Relaxed crystal structures

Li2InAlTe4 (I-4), relaxed in r2SCAN+rVV10:
{"group": "I-4", "cell": {"a": 6.399, "c": 12.169}, "sites": [["Li", "2a", 0, 0, 0], ["Li", "2c", 0, 0.5, 0.25], ["In", "2b", 0, 0, 0.5], ["Al", "2d", 0, 0.5, 0.75], ["Te", "8g", 0.2365, 0.2547, 0.8694]]}

InAlTe3 (Cm), relaxed in r2SCAN+rVV10:
{"group": "Cm", "cell": {"a": 14.256, "b": 4.265, "c": 6.178, "beta": 115.5}, "sites": [["In", "2a", 0.333, 0, 0.333], ["Al", "2a", 0.6538, 0, 0.6506], ["Te", "2a", 0.5024, 0, 0.2342], ["Te", "2a", 0.8367, 0, 0.6378], ["Te", "2a", 0.1452, 0, 0.9068]]}
